Relaxed structures from a DFT study of these cases:
- Sn on In's site with added H near the interface of amorphous Al2O3 on amorphous In3GaZn2O8
- Sn on In's site near the interface of amorphous Al2O3 on amorphous In3GaZn2O8

They can include metastable forms and reference structures, such as a clean host or a free molecule. Learned potentials proposed many of the starting structures, and made any amorphous part.

A periodic cell (Al52Ga10HIn29O158SnZn20), relaxed in r2SCAN:
271
Lattice="11 0 0 0 11 0 0 0 26.1985" pbc="T T T"
O 7.537 9.472 0.246
O 0.338 10.069 0.206
In 8.243 3.518 0.39
In 2.549 3.742 0.641
O 5.543 7.157 0.628
Zn 6.938 0.237 0.816
Zn 3.599 0.337 0.775
O 9.219 5.184 1.011
Ga 5.726 5.264 1.05
In 3.467 7.451 1.106
In 9.395 9.114 1.081
O 5.967 3.189 1.151
O 1.316 7.731 1.162
O 3.847 5.214 1.42
In 0.085 6.029 1.418
Zn 0.044 2.417 1.625
O 9.175 2.241 1.709
O 3.268 9.672 1.737
O 3.284 2.035 1.911
Zn 1.333 9.721 1.96
O 1.034 3.974 2.273
O 5.843 0.11 2.428
O 9.435 7.493 2.405
O 0.856 0.79 2.569
O 8.844 10.527 2.567
Zn 8.449 5.729 2.716
In 5.322 2.12 2.793
O 6.517 5.628 2.758
O 3.935 7.259 3.17
Zn 4.112 5.181 3.424
Ga 10.312 0.096 3.516
Ga 2.331 1.546 3.473
Zn 8.859 2.737 3.53
O 0.56 6.508 3.612
O 0.231 9.44 3.627
In 4.278 9.462 3.567
O 7.152 1.974 3.934
O 9.43 4.511 4.017
Ga 10.183 7.732 4.113
In 7.256 10.708 4.147
O 4.694 3.518 4.209
O 6.142 8.931 4.222
O 3.55 0.382 4.27
In 0.635 4.434 4.321
Zn 2.302 7.119 4.282
O 10.035 1.515 4.605
In 6.399 6.888 4.569
O 2.643 5.288 4.831
O 1.761 2.578 4.891
O 8.525 7.134 5.005
O 2.925 8.726 5.204
Zn 1.158 9.495 5.375
In 6.304 2.879 5.629
O 8.849 10.177 5.554
O 6.838 4.995 5.679
O 10.833 8.096 5.891
Zn 4.3 0.515 6.045
O 6.342 0.513 5.984
In 8.943 5 6.066
In 3.133 3.888 6.2
O 0.092 4.848 6.312
O 5.133 6.919 6.259
In 9.146 1.054 6.471
Zn 1.165 1.589 6.525
O 4.509 2.38 6.632
O 8.123 2.959 6.75
In 8.872 8.421 6.825
O 1.178 10.657 6.864
Zn 0.369 6.571 7.074
In 3.858 8.261 7.092
Zn 5.846 5.471 7.314
O 10.604 1.975 7.527
O 4.296 10.307 7.6
O 2.107 2.84 7.74
O 9.337 6.441 7.658
O 1.754 7.767 7.864
O 7.14 8.78 7.923
In 6.404 10.795 8.006
O 4.157 4.713 8.08
Ga 0.911 9.475 8.221
O 8.338 0.559 8.382
In 3.973 2.549 8.723
O 10.15 9.168 8.793
O 5.934 1.721 8.947
In 7.777 2.78 8.855
O 6.822 4.82 8.91
In 0.366 3.026 9.105
O 4.329 8.015 9.17
Zn 8.636 5.599 9.268
O 9.439 3.853 9.715
Zn 2.272 7.501 9.812
In 6.534 8.133 9.791
O 1.782 9.654 9.847
In 3.923 10.069 9.854
O 3.273 1.049 9.991
In 4.797 5.236 10.041
In 9.268 0.073 10.16
Ga 10.139 8.049 10.337
O 6.049 10.145 10.255
O 10.852 1.342 10.383
O 1.829 3.744 10.39
O 8.496 7.196 10.424
O 0.512 6.903 10.605
Zn 1.507 0.463 10.657
O 4.613 3.278 10.755
O 7.948 1.672 10.876
Zn 5.948 1.718 10.95
O 3.182 6.307 11.048
O 6.007 6.582 11.057
O 9.8 9.51 11.514
Ga 2.974 2.804 11.608
In 1.399 5.321 11.845
In 9.226 2.923 11.886
O 3.73 9.451 11.984
Zn 7.761 6.385 12.133
O 2.125 1.301 12.325
O 10.866 3.936 12.437
In 4.455 7.341 12.444
Zn 5.523 10.305 12.546
O 7.954 4.538 12.623
O 5.366 1.171 12.697
O 6.173 8.547 12.848
O 2.85 4.099 12.905
O 10.036 1.346 13.292
Ga 9.881 9.006 13.294
H 5.251 5.966 13.398
O 8.573 7.645 13.542
Ga 0.849 1.463 13.602
In 2.438 9.514 13.621
O 0.563 8.432 13.718
Zn 4.166 4.83 14.001
O 0.817 5.704 13.966
O 3.144 7.565 14.042
Ga 5.929 1.957 14.237
Al 10.964 4.213 14.16
Al 7.542 4.168 14.306
O 7.751 2.352 14.434
O 5.731 3.777 14.354
Sn 7.085 8.549 14.618
O 1.316 10.97 14.584
O 6.425 10.422 14.746
O 0.918 2.876 14.767
O 9.364 9.922 14.831
Al 0.783 7.124 14.909
O 9.446 4.45 15.052
In 9.194 1.074 15.24
O 7.295 5.68 15.367
O 3.077 9.416 15.744
O 10.196 7.255 15.833
O 4.043 5.794 15.884
Al 3.553 7.643 15.853
O 5.644 7.703 15.871
O 5.272 1.523 15.962
Al 8.99 5.94 15.955
O 1.877 6.866 16.25
Al 9.769 8.951 16.299
Al 1.818 10.533 16.272
Al 6.189 0.056 16.367
O 2.974 3.501 16.376
Al 5.759 5.832 16.366
Al 1.256 2.655 16.526
O 8.03 8.47 16.553
O 10.401 2.042 16.729
Al 2.414 5.176 16.672
O 7.878 0.373 16.836
O 2.051 1.134 16.901
Al 4.531 2.865 16.931
O 0.277 9.722 16.933
O 0.615 4.315 17.058
O 5.723 4.184 17.228
Al 9.794 3.586 17.392
O 5.499 9.823 17.414
O 8.884 5.17 17.547
Al 6.511 8.261 17.508
O 8.038 2.887 17.815
O 3.85 7.757 17.845
O 6.59 6.435 17.944
Al 7.256 4.449 18.105
O 2.575 10.264 18.246
Al 4.067 9.411 18.344
Al 7.928 1.243 18.367
O 4.215 2.026 18.446
O 2.543 5.314 18.439
Al 2.548 1.153 18.715
Al 0.82 9.638 18.679
O 1.425 2.584 18.827
Al 2.689 6.971 18.933
Al 1.099 4.39 19.062
O 6.465 0.618 19.16
O 10.182 3.505 19.194
O 1.312 8.017 19.161
O 6.832 8.558 19.249
O 10.127 9.108 19.267
O 9.316 0.912 19.405
Al 10.879 1.87 19.549
O 0.03 5.772 19.451
O 0.758 0.215 19.578
Al 7.196 6.818 19.692
O 7.471 4.773 19.858
Al 9.423 5.055 19.948
Al 10.648 7.456 19.909
Al 5.068 1.571 19.961
O 8.907 6.825 20.031
O 4.519 9.385 20.136
Al 6.368 10.017 20.287
Al 9.469 10.37 20.274
O 3.338 0.914 20.408
O 3.406 6.812 20.54
O 1.817 4.335 20.899
O 5.906 6.423 20.869
O 5.897 2.864 20.962
O 7.955 10.229 21.077
O 0.418 1.919 21.293
Al 6.106 4.667 21.314
Al 4.799 7.797 21.294
O 5.555 0.394 21.384
Al 0.931 0.205 21.475
Al 3.777 10.515 21.481
O 9.807 4.657 21.635
Al 2.918 5.523 21.633
O 0.125 7.453 21.626
O 2.064 9.845 21.556
O 10.393 10.409 21.754
O 6.14 8.813 21.973
Al 1.355 3.118 22.087
O 4.338 4.599 22.201
Al 6.478 1.709 22.298
Al 1.676 8.172 22.392
Al 0.085 5.773 22.526
O 3.6 8.278 22.589
O 8.143 2.292 22.688
Al 7.531 9.587 22.662
O 7.155 4.864 22.825
O 1.863 6.321 22.803
O 2.742 2.426 23.005
Al 8.787 4.086 22.968
O 0.618 4.062 23.334
O 3.962 10.926 23.297
O 0.994 0.426 23.448
Al 10.42 9.999 23.447
Al 4.115 3.422 23.512
O 8.945 8.903 23.486
O 7.009 0.091 23.58
O 5.561 2.406 23.685
O 9.803 5.898 23.782
Al 2.631 0.873 23.885
O 0.717 8.81 23.868
O 4.963 6.424 24.099
Al 6.516 5.757 24.237
Al 4.104 7.896 24.217
Al 8.498 1.482 24.257
Al 9.21 7.381 24.431
Al 5.386 10.793 24.355
O 9.803 0.321 24.578
O 9.312 3.363 24.597
O 5.346 9.089 24.823
O 7.514 7.109 24.851
Al 0.039 3.86 24.962
O 3.978 3.394 25.297
Al 0.509 0.612 25.362
O 2.78 8.039 25.353
O 2.33 0.63 25.564
Al 5.656 2.587 25.592
O 6.562 4.597 25.575
Al 0.987 8.407 25.63
O 7.431 1.782 25.657
O 5.161 0.762 25.83
O 10.229 7.771 25.811
Al 6.51 8.207 25.835
O 0.432 2.338 25.861
O 0.992 4.958 25.97

A periodic cell (Al52Ga10HIn29O158SnZn20, charge +1, net moment 1 μB), relaxed in r2SCAN:
271
Lattice="11 0 0 0 11 0 0 0 26.1985" pbc="T T T"
O 0.33 10.068 0.217
O 7.536 9.478 0.255
In 8.231 3.524 0.405
O 5.535 7.156 0.626
In 2.544 3.742 0.651
Zn 6.941 0.244 0.824
Zn 3.598 0.336 0.785
O 9.218 5.189 1.006
Ga 5.718 5.266 1.054
In 3.464 7.453 1.114
In 9.397 9.124 1.08
O 5.966 3.194 1.163
O 1.317 7.735 1.175
O 3.842 5.216 1.426
In 0.081 6.036 1.422
Zn 0.039 2.421 1.635
O 9.172 2.239 1.709
O 3.267 9.671 1.744
O 3.284 2.037 1.919
Zn 1.332 9.724 1.965
O 1.033 3.973 2.283
O 5.839 0.114 2.435
O 9.438 7.502 2.401
O 0.851 0.789 2.57
O 8.841 10.537 2.568
Zn 8.443 5.749 2.703
In 5.316 2.124 2.8
O 6.514 5.63 2.76
O 3.949 7.258 3.179
Zn 4.104 5.181 3.421
Ga 10.307 0.104 3.52
Ga 2.324 1.544 3.472
Zn 8.856 2.75 3.522
O 0.557 6.513 3.62
O 0.227 9.447 3.63
In 4.28 9.466 3.567
O 7.153 1.985 3.933
O 9.43 4.524 4.003
Ga 10.186 7.745 4.106
In 7.253 10.713 4.135
O 4.683 3.521 4.224
O 6.14 8.94 4.235
O 3.541 0.379 4.273
In 0.631 4.436 4.322
Zn 2.304 7.123 4.275
O 10.047 1.538 4.601
In 6.381 6.894 4.557
O 2.634 5.292 4.829
O 1.759 2.573 4.894
O 8.518 7.144 4.99
O 2.931 8.721 5.205
Zn 1.167 9.498 5.365
O 8.856 10.196 5.535
In 6.308 2.882 5.627
O 6.829 4.999 5.673
O 10.833 8.111 5.892
Zn 4.293 0.509 6.039
O 6.336 0.521 5.973
In 8.936 5.028 6.031
In 3.144 3.87 6.162
O 0.081 4.832 6.323
O 5.136 6.927 6.268
In 9.142 1.077 6.449
Zn 1.171 1.572 6.519
O 4.513 2.371 6.634
O 8.139 2.979 6.748
In 8.858 8.439 6.794
O 1.26 10.645 6.863
Zn 0.372 6.575 7.049
In 3.855 8.262 7.092
Zn 5.841 5.473 7.305
O 10.629 1.842 7.593
O 9.344 6.469 7.618
O 4.3 10.304 7.61
O 2.097 2.856 7.721
O 1.757 7.774 7.872
O 7.131 8.793 7.901
In 6.401 10.799 7.985
O 4.148 4.711 8.063
Ga 0.919 9.489 8.22
O 8.315 0.579 8.347
In 3.962 2.548 8.705
In 7.76 2.789 8.842
O 10.153 9.214 8.799
O 6.808 4.835 8.914
O 5.919 1.719 8.953
In 0.376 3.055 9.063
Zn 8.644 5.594 9.18
O 4.353 8.014 9.193
O 9.449 3.869 9.671
Zn 2.231 7.535 9.812
In 6.513 8.12 9.762
In 3.931 10.106 9.839
O 1.793 9.668 9.86
O 3.24 1.066 9.973
In 4.74 5.234 10.013
In 9.314 0.098 10.072
O 8.433 7.223 10.297
Ga 10.087 8.074 10.342
O 6.052 10.13 10.276
O 10.841 1.417 10.44
O 1.834 3.794 10.367
O 0.47 6.928 10.595
Zn 1.492 0.492 10.66
O 7.959 1.673 10.843
O 4.593 3.287 10.75
Zn 5.956 1.762 10.948
O 3.164 6.358 11.051
O 5.968 6.506 11.113
O 9.842 9.579 11.487
Ga 2.955 2.848 11.595
In 9.287 2.889 11.818
In 1.377 5.358 11.803
Zn 7.806 6.279 11.954
O 3.815 9.504 11.998
O 2.128 1.35 12.324
In 4.503 7.458 12.305
O 10.88 3.944 12.41
Zn 5.693 10.294 12.482
O 7.968 4.491 12.571
O 5.408 1.161 12.679
O 6.381 8.481 12.751
O 2.852 4.182 12.879
O 9.252 7.32 12.997
H 9.945 6.665 13.197
Ga 10.056 9.067 13.242
O 10.049 1.365 13.338
Ga 0.871 1.467 13.624
In 2.584 9.529 13.676
O 0.718 8.483 13.783
O 0.691 5.787 13.9
O 3.465 7.547 14.031
Al 10.953 4.222 14.13
Ga 5.889 2.017 14.202
O 5.673 3.866 14.208
Al 7.524 4.189 14.257
Zn 3.862 4.497 14.386
O 7.696 2.392 14.467
O 1.394 10.992 14.59
O 0.955 2.924 14.749
Sn 7.078 8.554 14.668
O 6.29 10.388 14.729
O 9.364 9.862 14.771
Al 0.743 7.143 14.947
O 9.431 4.479 14.991
In 9.146 1.09 15.229
O 7.278 5.673 15.356
O 10.142 7.262 15.8
O 3.07 9.375 15.759
O 5.24 1.562 15.931
O 4.069 5.776 15.933
Al 3.633 7.628 15.883
Al 8.972 5.909 15.963
O 5.636 7.701 15.977
O 1.91 6.844 16.186
Al 6.127 0.064 16.342
O 3.019 3.531 16.295
Al 9.748 8.965 16.314
Al 1.832 10.532 16.297
Al 5.785 5.845 16.421
Al 1.23 2.651 16.512
O 10.397 2.062 16.694
Al 2.378 5.181 16.728
O 8.065 8.561 16.716
O 7.825 0.404 16.791
O 2.056 1.155 16.905
O 0.27 9.722 16.931
Al 4.542 2.862 16.97
O 0.644 4.319 17.05
O 5.746 4.171 17.233
Al 9.784 3.56 17.439
O 5.481 9.844 17.441
O 8.889 5.141 17.538
Al 6.526 8.285 17.567
O 8.046 2.87 17.85
O 3.834 7.749 17.876
O 6.623 6.42 17.98
Al 7.267 4.435 18.141
O 2.567 10.26 18.223
Al 7.912 1.216 18.366
Al 4.06 9.405 18.378
O 4.203 2.033 18.466
O 2.542 5.311 18.474
Al 2.53 1.145 18.74
Al 0.812 9.633 18.69
O 1.422 2.59 18.835
Al 2.697 6.968 18.985
Al 1.103 4.382 19.125
O 6.459 0.611 19.177
O 10.189 3.498 19.218
O 1.311 8.008 19.161
O 6.803 8.546 19.305
O 10.137 9.106 19.293
O 9.323 0.885 19.382
O 0.025 5.765 19.459
O 0.78 0.222 19.578
Al 10.878 1.858 19.571
Al 7.198 6.81 19.73
O 7.489 4.762 19.886
Al 10.649 7.451 19.93
Al 5.063 1.563 19.986
Al 9.424 5.052 19.989
O 8.911 6.822 20.058
O 4.502 9.377 20.161
Al 6.352 10.011 20.329
Al 9.454 10.36 20.292
O 3.337 0.898 20.415
O 3.406 6.801 20.581
O 1.814 4.333 20.928
O 5.903 6.406 20.893
O 5.897 2.856 20.977
O 7.947 10.235 21.099
O 0.417 1.916 21.304
Al 6.101 4.653 21.347
Al 4.803 7.786 21.33
O 5.546 0.389 21.402
Al 0.928 0.203 21.496
Al 3.766 10.5 21.506
O 0.136 7.44 21.64
O 2.051 9.838 21.561
O 9.822 4.647 21.661
Al 2.919 5.517 21.679
O 10.387 10.414 21.763
O 6.139 8.812 21.994
Al 1.347 3.111 22.116
O 4.336 4.584 22.223
Al 6.484 1.698 22.32
Al 1.676 8.172 22.417
Al 0.091 5.771 22.56
O 3.595 8.296 22.605
O 8.145 2.295 22.703
Al 7.529 9.588 22.688
O 7.157 4.863 22.843
O 1.866 6.322 22.84
O 2.738 2.417 23.018
Al 8.789 4.091 22.992
O 3.955 10.925 23.314
O 0.622 4.063 23.36
O 0.99 0.426 23.454
Al 4.112 3.407 23.531
O 8.947 8.904 23.5
Al 10.417 10.004 23.46
O 7.002 0.095 23.59
O 5.559 2.397 23.7
O 9.793 5.892 23.798
Al 2.625 0.867 23.902
O 0.713 8.814 23.88
O 4.965 6.438 24.077
Al 6.512 5.764 24.248
Al 4.104 7.906 24.232
Al 8.509 1.5 24.277
Al 9.207 7.38 24.447
Al 5.382 10.8 24.371
O 9.803 0.326 24.592
O 9.313 3.358 24.615
O 5.345 9.096 24.837
O 7.51 7.114 24.863
Al 0.037 3.86 24.987
O 3.974 3.389 25.311
Al 0.504 0.612 25.381
O 2.777 8.041 25.363
O 2.322 0.62 25.578
Al 5.654 2.586 25.606
O 6.55 4.601 25.582
Al 0.987 8.407 25.641
O 7.428 1.787 25.669
O 5.158 0.766 25.846
O 10.232 7.767 25.821
Al 6.509 8.213 25.847
O 0.439 2.34 25.875
O 0.991 4.964 25.983

A periodic cell (Al52Ga10HIn29O158SnZn20, charge +1, net moment 1 μB), relaxed in r2SCAN:
271
Lattice="11 0 0 0 11 0 0 0 26.1985" pbc="T T T"
O 0.336 10.068 0.215
O 7.541 9.472 0.257
In 8.233 3.518 0.408
In 2.554 3.753 0.644
O 5.541 7.152 0.61
Zn 6.94 0.235 0.829
Zn 3.596 0.349 0.788
O 9.229 5.187 0.996
Ga 5.729 5.268 1.046
In 3.475 7.461 1.107
In 9.4 9.118 1.091
O 5.979 3.195 1.16
O 1.328 7.735 1.168
O 3.854 5.222 1.419
In 0.092 6.037 1.425
Zn 0.047 2.442 1.629
O 9.182 2.248 1.72
O 3.278 9.679 1.742
O 3.295 2.052 1.915
Zn 1.344 9.724 1.958
O 1.039 3.995 2.277
O 5.847 0.124 2.444
O 9.446 7.5 2.417
O 0.865 0.806 2.556
O 8.851 10.54 2.571
Zn 8.458 5.743 2.696
In 5.329 2.134 2.807
O 6.528 5.639 2.753
O 3.961 7.271 3.168
Zn 4.13 5.201 3.415
Ga 10.326 0.121 3.498
Ga 2.334 1.558 3.467
Zn 8.871 2.762 3.536
O 0.575 6.532 3.626
O 0.239 9.46 3.623
In 4.3 9.477 3.566
O 7.168 1.992 3.942
O 9.445 4.538 4.007
Ga 10.199 7.756 4.124
In 7.269 10.723 4.149
O 4.708 3.542 4.219
O 6.167 8.943 4.21
O 3.546 0.391 4.269
In 0.651 4.455 4.322
Zn 2.323 7.144 4.277
O 10.063 1.537 4.599
In 6.418 6.906 4.558
O 2.659 5.315 4.822
O 1.776 2.597 4.885
O 8.543 7.161 5.023
O 2.971 8.728 5.215
Zn 1.204 9.511 5.342
In 6.329 2.894 5.636
O 8.85 10.197 5.569
O 6.85 5.012 5.681
O 10.862 8.134 5.903
Zn 4.295 0.531 6.038
O 6.332 0.523 5.975
In 8.959 5.049 6.042
In 3.17 3.904 6.158
O 0.103 4.852 6.321
O 5.205 6.98 6.287
In 9.181 1.082 6.456
Zn 1.206 1.599 6.517
O 4.523 2.397 6.626
O 8.177 2.99 6.733
In 8.876 8.455 6.843
O 1.299 10.668 6.831
Zn 0.405 6.593 7.047
In 3.9 8.276 7.121
Zn 5.875 5.508 7.318
O 10.668 1.84 7.607
O 9.381 6.483 7.641
O 4.297 10.33 7.607
O 2.121 2.897 7.711
O 1.809 7.778 7.877
O 7.198 8.824 8.045
In 6.415 10.823 7.995
O 4.184 4.767 8.083
Ga 0.969 9.498 8.176
O 8.341 0.601 8.349
In 3.989 2.619 8.704
In 7.8 2.814 8.828
O 10.203 9.215 8.752
O 5.951 1.788 8.899
O 6.847 4.865 8.924
In 0.404 3.075 9.068
Zn 8.661 5.634 9.213
O 4.382 8.064 9.258
O 9.471 3.889 9.668
Zn 2.336 7.512 9.818
O 1.803 9.713 9.826
In 3.908 10.164 9.805
O 3.237 1.153 10.017
In 4.861 5.264 10.048
In 6.603 8.257 9.968
In 9.351 0.11 10.059
O 6 10.305 10.205
Ga 10.212 8.076 10.281
O 1.868 3.757 10.379
O 8.553 7.241 10.372
O 10.843 1.452 10.454
O 0.578 6.932 10.613
Zn 1.466 0.477 10.675
O 4.648 3.315 10.727
O 7.979 1.669 10.848
Zn 5.999 1.804 10.911
O 3.253 6.339 11.102
O 6.075 6.534 11.189
O 10.02 9.587 11.439
Ga 3.019 2.734 11.553
In 9.302 2.903 11.809
In 1.462 5.306 11.831
Zn 7.992 6.306 12.046
O 3.773 9.525 11.991
O 2.12 1.272 12.342
In 4.581 7.521 12.295
O 10.862 3.998 12.412
O 6.453 8.778 12.436
Zn 5.566 10.467 12.413
O 7.959 4.489 12.572
O 5.295 1.305 12.655
O 2.882 4.045 12.859
Ga 10.165 9.005 13.176
O 10.029 1.357 13.332
O 8.88 7.634 13.264
Ga 0.856 1.424 13.622
In 2.586 9.493 13.688
O 0.763 8.369 13.759
O 0.911 5.653 13.995
Al 10.954 4.21 14.138
O 3.608 7.57 14.062
Ga 5.879 2.03 14.214
Sn 7.458 8.787 14.246
O 5.661 3.876 14.27
Al 7.512 4.202 14.261
Zn 3.828 4.463 14.367
O 7.684 2.406 14.475
O 6.435 10.507 14.611
O 1.323 10.916 14.585
O 9.363 9.835 14.714
O 0.909 2.866 14.756
Al 0.712 7.051 14.946
O 9.42 4.503 14.98
H 5.808 7.707 15.148
In 9.141 1.123 15.229
O 7.225 5.656 15.386
O 10.15 7.224 15.813
O 3.031 9.34 15.774
O 5.237 1.512 15.932
O 4.002 5.7 15.942
Al 3.534 7.576 15.931
Al 8.924 5.92 15.961
O 5.492 7.592 16.067
O 1.868 6.829 16.22
Al 6.171 0.021 16.284
O 2.979 3.465 16.323
Al 9.75 8.925 16.298
Al 1.792 10.495 16.294
Al 1.214 2.613 16.52
Al 5.722 5.719 16.459
O 8.058 8.487 16.582
O 10.38 2.039 16.714
Al 2.334 5.131 16.724
O 7.854 0.355 16.788
O 2.02 1.105 16.908
O 0.243 9.695 16.935
Al 4.504 2.788 16.98
O 0.616 4.29 17.047
O 5.709 4.098 17.29
Al 9.784 3.555 17.438
O 5.496 9.79 17.36
O 8.865 5.119 17.534
Al 6.582 8.263 17.514
O 8.041 2.834 17.841
O 3.797 7.721 17.879
O 6.598 6.388 17.968
Al 7.262 4.388 18.15
O 2.565 10.219 18.233
Al 4.075 9.379 18.345
Al 7.907 1.181 18.362
O 4.175 1.958 18.472
O 2.519 5.281 18.472
Al 0.804 9.602 18.696
Al 2.501 1.094 18.753
O 1.409 2.563 18.831
Al 2.671 6.939 18.989
Al 1.093 4.354 19.138
O 6.447 0.569 19.162
O 10.175 3.478 19.223
O 1.288 7.977 19.167
O 6.83 8.534 19.257
O 10.124 9.084 19.298
O 9.314 0.864 19.387
O 0.013 5.738 19.468
O 0.776 0.202 19.568
Al 10.865 1.838 19.568
Al 7.186 6.789 19.709
O 7.483 4.726 19.888
Al 10.634 7.426 19.933
Al 5.045 1.517 19.991
Al 9.413 5.029 19.996
O 8.896 6.797 20.05
O 4.515 9.348 20.134
Al 6.356 9.979 20.314
Al 9.45 10.341 20.296
O 3.312 0.862 20.441
O 3.396 6.778 20.58
O 1.811 4.31 20.93
O 5.894 6.379 20.868
O 5.886 2.82 20.972
O 7.942 10.216 21.097
O 0.413 1.897 21.299
Al 6.095 4.625 21.336
Al 4.801 7.757 21.317
O 5.541 0.351 21.396
Al 0.935 0.186 21.491
O 2.036 9.803 21.549
Al 3.759 10.449 21.511
O 0.122 7.416 21.644
O 9.81 4.633 21.67
Al 2.916 5.494 21.68
O 10.389 10.403 21.761
O 6.151 8.775 21.967
Al 1.343 3.089 22.118
O 4.337 4.563 22.217
Al 6.479 1.663 22.316
Al 1.665 8.153 22.41
Al 0.088 5.754 22.565
O 3.604 8.303 22.587
O 8.14 2.273 22.696
Al 7.523 9.567 22.684
O 7.15 4.845 22.833
O 1.869 6.312 22.837
O 2.737 2.405 23.02
Al 8.771 4.057 22.982
O 3.951 10.906 23.316
O 0.994 0.409 23.448
O 0.624 4.051 23.356
Al 4.116 3.388 23.527
O 8.947 8.895 23.499
Al 10.418 9.996 23.459
O 6.996 0.078 23.581
O 5.558 2.373 23.696
O 9.814 5.883 23.82
Al 2.625 0.856 23.9
O 0.71 8.799 23.877
O 4.97 6.439 24.048
Al 6.513 5.758 24.236
Al 4.11 7.907 24.218
Al 8.513 1.494 24.278
Al 5.38 10.798 24.372
Al 9.216 7.373 24.451
O 9.806 0.32 24.589
O 9.306 3.347 24.606
O 5.358 9.09 24.823
O 7.515 7.106 24.853
Al 0.028 3.87 24.982
O 3.984 3.386 25.307
Al 0.503 0.615 25.383
O 2.786 8.046 25.352
O 2.321 0.63 25.578
Al 5.659 2.58 25.605
O 6.554 4.596 25.572
Al 0.991 8.405 25.638
O 7.431 1.777 25.669
O 5.16 0.76 25.849
O 10.233 7.769 25.829
Al 6.52 8.209 25.838
O 0.427 2.344 25.869
O 0.997 4.966 25.976
